Relaxed crystal structures

Pm2TlTe (Cmcm), relaxed in r2SCAN+rVV10:
{"group": "Cmcm", "cell": {"a": 4.557, "b": 24.226, "c": 4.418}, "sites": [["Pm", "4c", 0, 0.0635, 0.25], ["Pm", "4c", 0, 0.3225, 0.25], ["Tl", "4c", 0, 0.4549, 0.25], ["Te", "4c", 0, 0.1918, 0.25]]}

Tl2Hg3Te4 (C2/c), relaxed in r2SCANh:
{"group": "C2/c", "cell": {"a": 13.049, "b": 7.382, "c": 14.283, "beta": 116.94}, "sites": [["Tl", "8f", 0.1685, 0.091, 0.0497], ["Hg", "4e", 0, 0.1374, 0.25], ["Hg", "8f", 0.0552, 0.3762, 0.6508], ["Te", "8f", 0.0998, 0.3606, 0.4325], ["Te", "8f", 0.1813, 0.0961, 0.7613]]}

LiTlLaTe4 (P4/nmm), relaxed in r2SCAN+rVV10:
{"group": "P4/nmm", "origin": 2, "cell": {"a": 4.445, "c": 21.762}, "sites": [["Li", "2a", 0.75, 0.25, 0], ["Tl", "2c", 0.25, 0.25, 0.1376], ["La", "2c", 0.25, 0.25, 0.598], ["Te", "2c", 0.25, 0.25, 0.4439], ["Te", "2c", 0.25, 0.25, 0.9227], ["Te", "4f", 0.75, 0.25, 0.2817]]}

LiTlTe (P4/nmm), relaxed in r2SCAN+rVV10:
{"group": "P4/nmm", "origin": 2, "cell": {"a": 4.778, "c": 7.429}, "sites": [["Li", "2a", 0.75, 0.25, 0], ["Tl", "2c", 0.25, 0.25, 0.3394], ["Te", "2c", 0.25, 0.25, 0.7941]]}
